Relaxed structures: Pb(111) on CaF2(111) (fluorite structure)

The metal film is strained to fit the substrate, and the learned potential PET-MAD placed it. DFT then relaxed the substrate's upper half and the film's two nearest planes, with the rest of the film rigid.

The substrate's slab alone (21 Ca and 42 F atoms), relaxed in r2SCAN+rVV10:
63
Lattice="-9.5745 3.3167 0 -7.6596 -6.6334 0 0 0 30.9925" pbc="T T F"
F -11.485 -4.422 5.5
F -7.655 -4.422 5.5
F -13.4 -1.105 5.5
F -9.57 -1.105 5.5
F -5.74 -1.105 5.5
F -1.91 -1.105 5.5
F -7.655 2.212 5.5
Ca -9.573 -5.53 6.313
Ca -15.318 -2.213 6.313
Ca -11.488 -2.213 6.313
Ca -7.658 -2.213 6.313
Ca -3.828 -2.213 6.313
Ca -9.573 1.104 6.313
Ca -5.743 1.104 6.313
F -13.402 -3.317 7.116
F -9.572 -3.317 7.116
F -5.742 -3.317 7.116
F -11.487 0 7.116
F -7.657 0 7.116
F -3.827 0 7.116
F -9.572 3.316 7.116
F -9.574 -5.528 8.659
F -15.319 -2.211 8.659
F -11.489 -2.211 8.659
F -7.659 -2.211 8.659
F -3.829 -2.211 8.659
F -9.574 1.105 8.659
F -5.744 1.105 8.659
Ca -13.404 -3.317 9.454
Ca -9.575 -3.317 9.454
Ca -5.745 -3.317 9.454
Ca -11.489 0 9.454
Ca -7.66 0 9.454
Ca -3.83 0 9.454
Ca 0 0 9.454
F -11.489 -4.422 10.252
F -7.66 -4.422 10.252
F -13.404 -1.105 10.252
F -9.575 -1.105 10.252
F -5.745 -1.105 10.252
F -1.915 -1.105 10.252
F -7.66 2.211 10.252
F -13.406 -3.319 11.797
F -9.576 -3.319 11.797
F -5.746 -3.319 11.797
F -11.491 -0.003 11.797
F -7.661 -0.003 11.797
F -3.831 -0.003 11.797
F -0.002 -0.003 11.797
Ca -11.494 -4.424 12.597
Ca -7.664 -4.424 12.597
Ca -13.409 -1.107 12.597
Ca -9.579 -1.107 12.597
Ca -5.749 -1.107 12.597
Ca -1.919 -1.107 12.597
Ca -7.664 2.21 12.597
F -9.578 -5.53 13.413
F -15.323 -2.214 13.413
F -11.493 -2.214 13.413
F -7.663 -2.214 13.413
F -3.833 -2.214 13.413
F -9.578 1.103 13.413
F -5.748 1.103 13.413

The strained film alone (36 Pb atoms), relaxed in r2SCAN+rVV10:
36
Lattice="-9.5745 3.3167 0 -7.6596 -6.6334 0 0 0 30.9925" pbc="T T F"
Pb -8.47 -4.303 15.57
Pb -11.662 -3.198 15.57
Pb -14.853 -2.092 15.57
Pb -5.917 -2.092 15.57
Pb -9.108 -0.987 15.57
Pb -12.3 0.119 15.57
Pb -3.364 0.119 15.57
Pb -6.555 1.224 15.57
Pb -9.747 2.33 15.57
Pb -7.197 -5.804 18.321
Pb -10.388 -4.699 18.321
Pb -13.579 -3.593 18.321
Pb -4.643 -3.593 18.321
Pb -7.835 -2.488 18.321
Pb -11.026 -1.382 18.321
Pb -2.09 -1.382 18.321
Pb -5.282 -0.277 18.321
Pb -8.473 0.829 18.321
Pb -6.556 -3.946 21.382
Pb -9.747 -2.84 21.382
Pb -12.939 -1.734 21.382
Pb -4.003 -1.735 21.382
Pb -7.194 -0.629 21.382
Pb -10.386 0.477 21.382
Pb -1.449 0.477 21.382
Pb -4.641 1.582 21.382
Pb -7.832 2.688 21.382
Pb -8.471 -4.314 24.242
Pb -11.662 -3.209 24.242
Pb -14.854 -2.103 24.242
Pb -5.918 -2.103 24.242
Pb -9.109 -0.998 24.242
Pb -12.3 0.108 24.242
Pb -3.364 0.108 24.242
Pb -6.556 1.214 24.242
Pb -9.747 2.319 24.242
